Relaxed structures from a DFT study of a Si dangling bond (backed by two Si and one O) near the interface of Al2O3 on Si(001)

They can include metastable forms and reference structures, such as a clean host or a free molecule. Learned potentials proposed many of the starting structures, and made any amorphous part.

A reaction's end (Al54H5O93Si104, charge +1), relaxed in r2SCAN:
256
Lattice="10.8885 0 0 0 10.8885 0 0.0498 0.3116 31.9149" pbc="T T T"
O 3.979 7.098 0.09
O 1.298 4.253 0.191
Si 8.325 2.579 0.537
Si 5.085 5.96 0.486
Si 5.982 10.405 0.482
Si 10.614 0.424 0.649
Si 0.081 5.379 0.578
Si 7.702 8.734 0.622
Si 3.001 8.266 0.715
Si 2.295 3.304 1.037
Si 6.836 1.318 1.825
Si 1.329 6.989 1.809
Si 6.762 6.969 1.848
Si 9.466 4.172 1.898
Si 4.133 4.33 1.933
Si 9.45 9.673 1.872
Si 1.335 1.447 2.01
Si 4.287 9.668 2
Si 5.484 2.802 3.152
Si 8.133 5.587 3.196
Si 10.878 8.319 3.192
Si 2.824 0.122 3.263
Si 8.168 0.12 3.337
Si 10.828 2.875 3.336
Si 2.643 5.635 3.277
Si 5.506 8.262 3.379
Si 4.118 1.53 4.612
Si 6.8 4.199 4.56
Si 9.513 6.952 4.572
Si 1.378 9.659 4.572
Si 9.52 1.474 4.687
Si 1.344 4.237 4.652
Si 4.076 6.926 4.656
Si 6.849 9.632 4.712
Si 0.038 0.118 5.978
Si 5.459 0.146 5.994
Si 2.734 2.866 5.976
Si 8.154 2.876 5.983
Si 5.447 5.543 5.963
Si 10.87 5.608 5.979
Si 2.71 8.302 5.976
Si 8.21 8.277 6.026
Si 1.379 1.489 7.342
Si 4.093 4.214 7.34
Si 9.525 4.23 7.343
Si 6.812 6.909 7.341
Si 4.083 9.659 7.337
Si 6.817 1.503 7.363
Si 1.363 6.95 7.352
Si 9.575 9.657 7.353
Si 2.727 0.121 8.707
Si 8.206 0.134 8.701
Si 5.448 2.87 8.705
Si 10.89 2.852 8.694
Si 2.743 5.579 8.694
Si 8.177 5.576 8.717
Si 0.027 8.315 8.72
Si 5.453 8.292 8.692
Si 4.094 1.492 10.039
Si 1.371 4.217 10.041
Si 6.838 9.652 10.045
Si 9.544 1.493 10.096
Si 6.821 4.214 10.075
Si 4.107 6.927 10.075
Si 9.538 6.967 10.056
Si 1.37 9.662 10.101
Si 5.497 0.164 11.372
Si 2.719 2.832 11.388
Si 8.152 2.844 11.449
Si 5.511 5.599 11.448
Si 10.905 5.602 11.379
Si 2.737 8.281 11.43
Si 8.186 8.307 11.444
Si 10.895 0.127 11.482
Si 4.138 4.16 12.696
Si 9.516 4.278 12.718
Si 4.16 9.672 12.681
Si 1.383 1.506 12.816
Si 6.809 1.468 12.845
Si 1.357 6.92 12.791
Si 6.881 6.952 12.862
Si 9.499 9.666 12.859
Si 2.801 5.505 14.012
Si 10.825 2.93 14.064
Si 5.509 8.411 14.109
Si 2.833 10.977 14.069
Si 5.427 2.848 14.171
Si 8.251 5.56 14.239
Si 10.856 8.263 14.179
Si 8.132 11.021 14.285
Si 4.128 6.96 15.263
Si 1.425 4.178 15.372
Si 1.414 9.664 15.381
Si 9.482 1.647 15.526
Si 6.802 4.183 15.542
Si 4.085 1.456 15.565
Si 9.58 6.926 15.699
Si 6.749 9.667 15.728
Si 0.439 0.595 16.431
Si 2.147 2.27 16.577
Si 2.658 8.129 16.624
Si 5.663 5.893 16.653
Si 0.507 5.794 16.77
Si 7.941 2.722 17.044
Si 7.955 8.085 17.04
Si 5.582 0.421 17.104
O 1.559 7.009 17.175
O 6.834 6.885 17.301
O 6.958 1.374 17.512
H 4.859 5.355 17.767
O 3.6 8.713 17.786
H 0.123 0.307 17.857
O 2.211 2.347 18.237
O 0.43 5.023 18.213
O 8.507 8.746 18.402
O 8.279 3.351 18.468
O 5.19 0.366 18.74
Al 1.629 0.851 19.292
Al 1.088 3.624 19.251
O 1.526 10.027 19.268
Al 7.032 0.888 19.411
Al 3.753 8.273 19.449
O 8.795 0.615 19.599
O 2.534 4.675 19.568
O 5.457 7.631 19.582
O 0.359 2.053 19.682
Al 1.19 6.05 19.745
O 5.461 4.7 19.818
O 7.948 5.626 19.85
Al 8.662 9.642 19.932
Al 6.286 6.172 20.009
O 2.274 7.475 19.999
Al 7.632 3.789 20.14
O 10.716 7.207 20.084
O 6.595 2.296 20.319
Al 0.882 8.782 20.346
O 6.92 10.172 20.328
Al 4.449 0.2 20.428
O 2.907 1.047 20.516
Al 9.844 1.609 20.625
Al 3.936 4.432 20.556
O 0.329 4.677 20.589
Al 9.144 6.644 20.693
O 4.3 9.393 20.713
O 10.196 9.635 20.796
Al 6.045 8.707 20.976
O 8.106 8.119 21.083
O 9.085 3.145 21.155
O 4.159 3.043 21.616
O 6.128 6.638 21.767
O 5.239 0.736 21.934
O 10.635 0.939 22.041
O 3.433 5.501 21.989
Al 2.851 1.907 22.063
Al 5.871 2.506 22.061
O 6.948 4.066 22.052
Al 10.453 4.45 22.142
O 1.408 9.218 22.102
O 9.105 5.703 22.224
O 1.561 3.109 22.392
Al 10.677 10.043 22.507
Al 4.676 6.476 22.736
O 6.246 9.143 22.743
O 7.385 1.678 22.91
Al 8.238 8.457 22.881
Al 6.694 10.937 22.907
Al 8.348 3.126 22.965
Al 2.197 4.654 22.963
O 0.742 5.612 23.056
Al 7.25 5.586 23.087
O 10.026 8.315 23.174
O 2.216 0.888 23.336
O 4.01 7.972 23.261
O 8.379 10.227 23.257
O 10.095 3.18 23.44
Al 2.456 8.779 23.402
Al 0.459 1.822 23.498
Al 0.046 7.004 23.942
O 7.689 7.158 23.948
O 5.305 2.743 23.958
O 5.514 5.585 23.976
O 10.794 10.821 24.242
O 7.981 4.36 24.305
Al 5.014 9.181 24.273
O 3.008 4.164 24.434
O 5.761 10.834 24.503
O 1.494 7.851 24.57
Al 4.775 4.221 24.693
O 3.228 9.752 24.742
Al 9.179 10.486 24.834
Al 2.178 0.454 25.086
Al 5.107 1.434 25.079
O 1.068 2.066 25.292
O 10.288 6.176 25.361
Al 8.906 5.077 25.582
Al 7.44 7.69 25.629
O 5.754 8.301 25.642
O 3.481 1.592 25.704
O 8.602 9.05 25.706
Al 2.343 3.169 25.842
O 8.609 0.61 26.195
Al 2.051 8.466 26.179
O 7.754 6.113 26.434
O 1.477 10.246 26.444
O 4.517 4.346 26.477
O 5.92 2.028 26.551
O 1.87 4.908 26.594
O 3.511 7.446 26.739
O 9.901 4.255 26.826
Al 0.304 5.778 26.925
Al 3.425 5.718 27.041
Al 7.396 1.381 27.167
O 0.851 7.548 27.186
Al 5.222 8.12 27.401
Al 8.27 9.767 27.36
O 2.753 2.888 27.737
Al 4.759 2.867 27.652
O 7.288 8.31 27.692
Al 0.448 10.896 27.731
Al 9.713 3.003 27.997
O 9.98 9.757 27.972
O 8.009 2.651 28.177
O 5.696 6.554 28.244
Al 7.651 6.608 28.153
O 7.085 10.903 28.214
O 10.7 1.573 28.336
O 4.703 9.426 28.37
O 9.48 6.899 28.504
Al 10.682 8.156 28.477
O 0.548 5.25 28.707
O 4.471 1.359 28.761
Al 1.948 4.214 28.815
O 3.354 5.298 28.828
O 5.631 3.784 28.935
Al 2.747 1.557 28.959
O 1.823 10.966 28.952
Al 5.485 10.752 29.093
O 7.989 5.238 29.279
Al 5.037 5.41 29.38
Al 7.311 3.649 29.504
Al 9.833 5.432 29.603
O 9.944 3.533 29.698
O 0.574 8.585 29.91
O 1.748 2.74 29.963
Al 10.924 2.117 30.169
Al 1.4 9.961 30.372
O 5.695 10.905 30.829
O 0.384 0.46 31.025
O 5.526 5.581 31.012
O 7.515 3.175 31.137
H 4.648 2.086 31.229
O 10.219 6.064 31.172
H 8.171 8.657 31.157
O 2.596 9.662 31.533
H 4.375 2.686 31.587
O 9.755 2.002 31.898

A reaction's end (Al54H5O93Si104, charge +1), relaxed in HSE06:
256
Lattice="10.8885 0 0 0 10.8885 0 0.0498 0.3116 31.9149" pbc="T T T"
O 4.002 7.088 0.123
O 1.368 4.199 0.15
Si 5.094 5.939 0.534
Si 5.982 10.431 0.51
Si 8.344 2.584 0.569
Si 0.175 5.303 0.578
Si 10.676 0.449 0.711
Si 3.015 8.246 0.739
Si 7.711 8.771 0.67
Si 2.482 3.226 0.897
Si 1.356 6.961 1.836
Si 6.845 1.335 1.856
Si 9.514 4.168 1.916
Si 6.776 6.983 1.868
Si 9.473 9.7 1.908
Si 4.13 4.368 2.022
Si 4.286 9.678 2.014
Si 1.374 1.529 2.057
Si 5.506 2.833 3.185
Si 8.164 5.596 3.197
Si 0.013 8.317 3.201
Si 2.825 0.139 3.279
Si 2.689 5.668 3.339
Si 8.188 0.144 3.368
Si 10.844 2.869 3.378
Si 5.516 8.278 3.395
Si 4.137 1.539 4.627
Si 6.832 4.218 4.58
Si 9.534 6.961 4.584
Si 1.395 9.667 4.587
Si 9.529 1.502 4.725
Si 1.365 4.253 4.67
Si 4.086 6.968 4.701
Si 6.863 9.648 4.724
Si 0.052 0.129 5.989
Si 5.476 0.162 6.011
Si 2.752 2.879 5.989
Si 8.167 2.897 6.016
Si 5.469 5.566 5.974
Si 10.891 5.622 5.994
Si 2.728 8.338 6.012
Si 8.227 8.289 6.032
Si 4.114 4.23 7.346
Si 1.398 1.502 7.351
Si 6.829 1.522 7.381
Si 9.546 4.25 7.36
Si 6.831 6.926 7.353
Si 1.38 6.967 7.366
Si 4.099 9.688 7.362
Si 9.591 9.67 7.361
Si 2.743 0.145 8.725
Si 8.224 0.149 8.706
Si 0.022 2.866 8.701
Si 5.46 2.888 8.717
Si 2.763 5.594 8.699
Si 8.196 5.595 8.728
Si 0.042 8.33 8.729
Si 5.472 8.31 8.7
Si 1.393 4.231 10.044
Si 6.858 9.669 10.049
Si 4.108 1.513 10.052
Si 9.563 1.508 10.099
Si 6.838 4.231 10.079
Si 4.126 6.943 10.078
Si 9.556 6.984 10.065
Si 1.387 9.679 10.106
Si 5.516 0.18 11.371
Si 2.734 2.85 11.398
Si 8.169 2.86 11.446
Si 0.037 5.617 11.377
Si 5.528 5.616 11.448
Si 2.754 8.296 11.429
Si 8.203 8.323 11.447
Si 0.024 0.143 11.484
Si 4.155 4.18 12.696
Si 9.534 4.293 12.71
Si 4.179 9.688 12.676
Si 1.398 1.52 12.82
Si 6.826 1.485 12.84
Si 1.375 6.935 12.787
Si 6.898 6.967 12.86
Si 9.517 9.682 12.855
Si 2.818 5.522 14.009
Si 10.837 2.945 14.059
Si 5.522 8.422 14.103
Si 2.854 10.992 14.063
Si 5.447 2.867 14.164
Si 8.272 5.574 14.228
Si 10.872 8.276 14.169
Si 8.149 0.149 14.273
Si 4.149 6.969 15.262
Si 1.436 4.195 15.359
Si 1.438 9.669 15.365
Si 9.498 1.658 15.517
Si 6.828 4.199 15.53
Si 4.103 1.476 15.552
Si 9.596 6.941 15.688
Si 6.769 9.681 15.708
Si 0.469 0.61 16.397
Si 2.158 2.288 16.553
Si 5.693 5.907 16.644
Si 2.67 8.132 16.616
Si 0.518 5.804 16.761
Si 7.956 2.731 17.03
Si 7.972 8.102 17.024
Si 5.604 0.433 17.075
O 1.568 7.016 17.16
O 6.848 6.914 17.29
O 6.975 1.382 17.495
H 0.166 0.332 17.832
H 4.911 5.358 17.768
O 3.59 8.71 17.796
O 2.182 2.357 18.218
O 0.443 5.038 18.21
O 8.514 8.759 18.392
O 8.279 3.343 18.464
O 5.215 0.373 18.715
Al 1.087 3.622 19.239
Al 1.619 0.851 19.27
O 1.496 10.031 19.288
Al 7.038 0.894 19.385
Al 3.73 8.269 19.452
O 8.795 0.61 19.595
O 2.524 4.67 19.586
O 5.428 7.609 19.622
O 0.363 2.052 19.696
Al 1.173 6.043 19.738
O 5.445 4.689 19.827
O 7.93 5.614 19.851
Al 8.655 9.643 19.921
Al 6.271 6.156 20.033
O 2.252 7.473 20.004
Al 7.626 3.778 20.124
O 10.698 7.197 20.087
O 6.59 2.288 20.309
Al 0.86 8.773 20.345
O 6.919 10.181 20.32
Al 4.461 0.213 20.389
O 2.917 1.054 20.479
Al 9.84 1.604 20.619
Al 3.925 4.423 20.565
O 0.319 4.666 20.583
Al 9.122 6.643 20.682
O 4.295 9.411 20.684
O 10.172 9.618 20.808
Al 6.03 8.732 20.952
O 9.072 3.137 21.147
O 8.077 8.111 21.072
O 4.153 3.033 21.621
O 6.131 6.588 21.792
O 5.226 0.731 21.918
O 10.604 0.925 22.048
Al 2.856 1.88 22.043
Al 5.866 2.491 22.045
O 3.426 5.484 22.008
O 6.939 4.045 22.054
Al 10.425 4.451 22.122
O 1.383 9.189 22.108
O 9.089 5.703 22.216
O 1.57 3.084 22.398
Al 10.662 10.027 22.51
Al 4.673 6.46 22.745
O 6.225 9.13 22.725
O 7.367 1.665 22.91
Al 8.336 3.111 22.949
Al 8.213 8.443 22.868
Al 6.673 10.925 22.897
Al 2.179 4.637 22.959
O 0.725 5.593 23.049
Al 7.238 5.57 23.075
O 9.998 8.301 23.179
O 2.199 0.86 23.307
O 3.997 7.959 23.256
O 8.35 10.207 23.272
O 10.086 3.178 23.415
Al 2.433 8.746 23.398
Al 0.46 1.833 23.459
Al 10.914 6.986 23.925
O 7.669 7.145 23.941
O 5.278 2.722 23.96
O 5.495 5.573 23.998
O 10.789 10.778 24.246
O 7.976 4.349 24.293
Al 4.992 9.163 24.264
O 2.981 4.172 24.455
O 5.722 10.813 24.483
O 1.476 7.817 24.566
Al 4.757 4.199 24.683
O 3.183 9.716 24.747
Al 9.17 10.448 24.835
Al 2.118 0.42 25.051
Al 5.082 1.409 25.071
O 1.05 2.054 25.256
O 10.283 6.157 25.352
Al 8.898 5.061 25.568
Al 7.416 7.669 25.614
O 5.738 8.298 25.643
O 3.449 1.546 25.678
O 8.575 9.023 25.718
Al 2.353 3.109 25.805
O 8.595 0.576 26.196
Al 2.036 8.462 26.164
O 7.753 6.103 26.427
O 1.444 10.241 26.447
O 5.909 1.994 26.543
O 4.519 4.307 26.476
O 1.895 4.901 26.681
O 3.501 7.456 26.741
O 9.897 4.227 26.798
Al 0.278 5.797 26.915
Al 3.516 5.736 27.052
Al 7.391 1.355 27.166
O 0.829 7.549 27.181
Al 5.227 8.131 27.413
Al 8.24 9.74 27.361
O 2.696 2.83 27.688
Al 4.802 2.867 27.661
O 7.249 8.285 27.706
Al 0.405 10.856 27.742
Al 9.698 2.997 27.986
O 9.942 9.731 27.971
Al 7.642 6.586 28.145
O 7.995 2.637 28.17
O 5.643 6.515 28.208
O 7.082 10.887 28.221
O 10.672 1.547 28.359
O 4.711 9.434 28.386
O 9.46 6.889 28.511
Al 10.66 8.143 28.482
Al 1.928 4.282 28.559
O 4.471 1.356 28.744
O 0.499 5.242 28.68
Al 2.752 1.456 28.817
O 3.369 5.255 28.815
O 1.793 10.922 28.942
O 5.641 3.773 28.954
Al 5.5 10.744 29.133
O 7.98 5.228 29.276
Al 5.037 5.397 29.415
Al 7.324 3.634 29.528
Al 9.823 5.426 29.628
O 9.924 3.514 29.683
O 1.711 2.694 29.895
O 0.541 8.599 29.901
Al 10.77 2.044 30.203
Al 1.391 9.941 30.403
H 2.211 2.884 30.737
O 5.703 10.933 30.85
O 5.523 5.581 31.034
O 0.412 0.465 31.053
O 7.551 3.171 31.153
O 10.283 6.006 31.185
H 8.186 8.701 31.205
O 2.599 9.613 31.528
H 3.253 2.892 31.635
O 9.769 1.985 31.888

A reaction's end (Al54H5O93Si104, charge +1), relaxed in HSE06:
256
Lattice="10.8885 0 0 0 10.8885 0 0.0498 0.3116 31.9149" pbc="T T T"
O 9.699 1.699 0.003
O 3.964 7.1 0.116
O 1.302 4.247 0.238
Si 8.323 2.584 0.548
Si 5.078 5.97 0.493
Si 5.978 10.407 0.501
Si 0.08 5.372 0.594
Si 10.61 0.443 0.654
Si 2.985 8.264 0.735
Si 7.699 8.745 0.656
Si 2.291 3.315 1.097
Si 6.833 1.323 1.837
Si 1.321 6.986 1.831
Si 9.46 4.175 1.913
Si 6.752 6.976 1.865
Si 9.452 9.689 1.892
Si 1.326 1.447 2.039
Si 4.144 4.343 1.956
Si 4.278 9.669 2.01
Si 5.488 2.806 3.168
Si 8.128 5.594 3.208
Si 10.876 8.327 3.207
Si 2.823 0.125 3.28
Si 2.645 5.641 3.295
Si 8.167 0.132 3.351
Si 10.822 2.881 3.354
Si 5.499 8.269 3.392
Si 4.117 1.536 4.624
Si 6.801 4.205 4.574
Si 9.51 6.96 4.582
Si 1.378 9.663 4.587
Si 9.517 1.483 4.704
Si 1.343 4.242 4.664
Si 4.073 6.934 4.672
Si 6.848 9.64 4.72
Si 0.039 0.125 5.986
Si 5.46 0.154 6.003
Si 2.734 2.873 5.986
Si 8.154 2.885 5.997
Si 5.447 5.55 5.972
Si 10.87 5.617 5.986
Si 2.711 8.31 5.99
Si 8.209 8.286 6.033
Si 1.381 1.496 7.349
Si 4.095 4.221 7.347
Si 6.813 6.917 7.347
Si 4.085 9.669 7.345
Si 6.818 1.511 7.372
Si 9.528 4.239 7.35
Si 1.364 6.956 7.36
Si 9.576 9.665 7.358
Si 2.73 0.131 8.712
Si 8.21 0.143 8.704
Si 5.45 2.879 8.71
Si 10.894 2.86 8.697
Si 2.746 5.588 8.698
Si 8.18 5.586 8.721
Si 0.029 8.324 8.724
Si 5.457 8.301 8.695
Si 4.097 1.5 10.042
Si 1.378 4.224 10.042
Si 6.844 9.66 10.046
Si 9.55 1.502 10.097
Si 6.825 4.223 10.075
Si 4.112 6.936 10.076
Si 9.543 6.976 10.057
Si 1.375 9.671 10.102
Si 5.504 0.173 11.368
Si 2.724 2.84 11.39
Si 8.158 2.854 11.445
Si 0.024 5.611 11.374
Si 5.517 5.609 11.446
Si 2.743 8.29 11.427
Si 8.192 8.316 11.443
Si 10.901 0.137 11.481
Si 4.145 4.171 12.692
Si 9.524 4.287 12.71
Si 4.169 9.681 12.675
Si 1.389 1.514 12.817
Si 6.814 1.479 12.838
Si 1.365 6.928 12.786
Si 6.888 6.961 12.858
Si 9.507 9.676 12.853
Si 2.809 5.515 14.006
Si 10.829 2.939 14.056
Si 5.517 8.419 14.103
Si 2.847 10.989 14.063
Si 5.437 2.862 14.164
Si 8.264 5.57 14.228
Si 10.865 8.272 14.168
Si 8.14 0.144 14.271
Si 4.143 6.963 15.258
Si 1.428 4.187 15.36
Si 1.432 9.668 15.364
Si 9.49 1.653 15.514
Si 6.82 4.193 15.53
Si 4.096 1.47 15.555
Si 9.59 6.937 15.686
Si 6.761 9.68 15.711
Si 0.457 0.603 16.401
Si 2.151 2.28 16.558
Si 5.687 5.902 16.643
Si 2.668 8.131 16.613
Si 0.514 5.801 16.761
Si 7.952 2.727 17.034
Si 7.969 8.101 17.024
Si 5.6 0.434 17.086
O 1.562 7.017 17.145
O 6.846 6.91 17.275
O 6.973 1.38 17.497
H 0.145 0.315 17.829
H 4.906 5.355 17.767
O 3.595 8.704 17.789
O 2.188 2.354 18.218
O 0.445 5.038 18.208
O 8.516 8.76 18.386
O 8.284 3.349 18.46
O 5.209 0.376 18.72
Al 1.083 3.626 19.247
Al 1.626 0.855 19.285
O 1.503 10.035 19.278
Al 7.04 0.892 19.399
Al 3.743 8.268 19.449
O 8.798 0.611 19.598
O 2.521 4.67 19.591
O 5.442 7.613 19.61
O 0.361 2.053 19.685
Al 1.178 6.046 19.749
O 5.436 4.701 19.824
O 7.935 5.615 19.854
Al 8.66 9.638 19.924
Al 6.275 6.157 20.04
O 2.259 7.476 19.994
Al 7.643 3.779 20.134
O 10.706 7.202 20.088
O 6.596 2.297 20.308
Al 0.87 8.78 20.346
O 6.922 10.173 20.312
Al 4.461 0.213 20.404
O 2.918 1.057 20.494
Al 9.846 1.602 20.624
Al 3.924 4.428 20.574
O 0.311 4.672 20.581
Al 9.134 6.636 20.692
O 4.3 9.408 20.685
O 10.183 9.624 20.803
Al 6.038 8.723 20.961
O 9.082 3.134 21.15
O 8.093 8.111 21.074
O 4.158 3.036 21.626
O 6.135 6.609 21.789
O 5.242 0.735 21.917
O 10.631 0.928 22.038
O 3.431 5.493 22.008
Al 2.85 1.896 22.054
Al 5.874 2.501 22.053
O 6.95 4.055 22.051
Al 10.448 4.447 22.138
O 1.395 9.202 22.106
O 9.102 5.698 22.221
O 1.566 3.1 22.395
Al 10.669 10.033 22.509
Al 4.679 6.467 22.749
O 6.235 9.14 22.728
O 7.381 1.672 22.905
Al 8.23 8.447 22.873
Al 6.685 10.932 22.898
Al 8.347 3.12 22.956
Al 2.193 4.642 22.972
O 0.738 5.602 23.053
Al 7.247 5.577 23.087
O 10.017 8.306 23.178
O 2.206 0.873 23.319
O 4.007 7.967 23.255
O 8.365 10.215 23.255
O 10.094 3.17 23.425
Al 2.449 8.765 23.399
Al 0.46 1.813 23.487
Al 0.042 6.995 23.938
O 7.681 7.153 23.946
O 5.307 2.737 23.963
O 5.511 5.575 23.988
O 10.78 10.814 24.239
O 7.99 4.356 24.299
Al 5.007 9.175 24.265
O 3.002 4.166 24.45
O 5.746 10.827 24.487
O 1.492 7.837 24.567
Al 4.772 4.209 24.695
O 3.216 9.738 24.734
Al 9.167 10.471 24.828
Al 2.168 0.441 25.071
Al 5.105 1.425 25.076
O 1.073 2.054 25.279
O 10.3 6.159 25.359
Al 8.909 5.075 25.577
Al 7.434 7.687 25.627
O 5.748 8.302 25.64
O 3.476 1.573 25.68
O 8.599 9.037 25.701
Al 2.357 3.138 25.837
O 8.582 0.583 26.196
Al 2.049 8.455 26.174
O 7.762 6.112 26.429
O 1.479 10.237 26.444
O 4.526 4.337 26.478
O 5.909 2.007 26.558
O 1.876 4.877 26.638
O 3.51 7.436 26.739
O 9.896 4.248 26.821
Al 0.302 5.769 26.928
Al 3.442 5.709 27.043
Al 7.387 1.365 27.178
O 0.85 7.537 27.183
Al 8.268 9.764 27.348
Al 5.228 8.117 27.403
O 2.782 2.864 27.72
Al 4.768 2.863 27.664
O 7.287 8.302 27.679
Al 0.452 10.886 27.732
Al 9.707 2.999 27.993
O 9.979 9.752 27.954
Al 7.656 6.602 28.146
O 8.006 2.641 28.175
O 5.701 6.547 28.241
O 7.088 10.891 28.228
O 10.699 1.569 28.322
O 4.718 9.416 28.383
O 9.479 6.899 28.512
Al 10.679 8.156 28.467
O 0.541 5.245 28.704
O 4.478 1.353 28.781
Al 1.949 4.214 28.752
O 3.365 5.284 28.821
O 5.642 3.781 28.944
Al 2.754 1.556 28.957
O 1.82 10.972 28.959
Al 5.491 10.742 29.111
O 7.997 5.233 29.272
Al 5.043 5.407 29.382
Al 7.325 3.645 29.51
Al 9.838 5.428 29.604
O 9.939 3.521 29.692
O 1.748 2.751 29.925
O 0.563 8.61 29.892
Al 0.051 2.118 30.146
Al 1.391 9.971 30.38
O 5.697 10.896 30.847
O 0.385 0.482 31.032
O 5.511 5.598 31.017
O 7.521 3.189 31.148
O 10.237 6.042 31.176
H 8.176 8.665 31.197
H 4.594 2.08 31.28
H 4.356 2.693 31.641
O 2.562 9.652 31.557
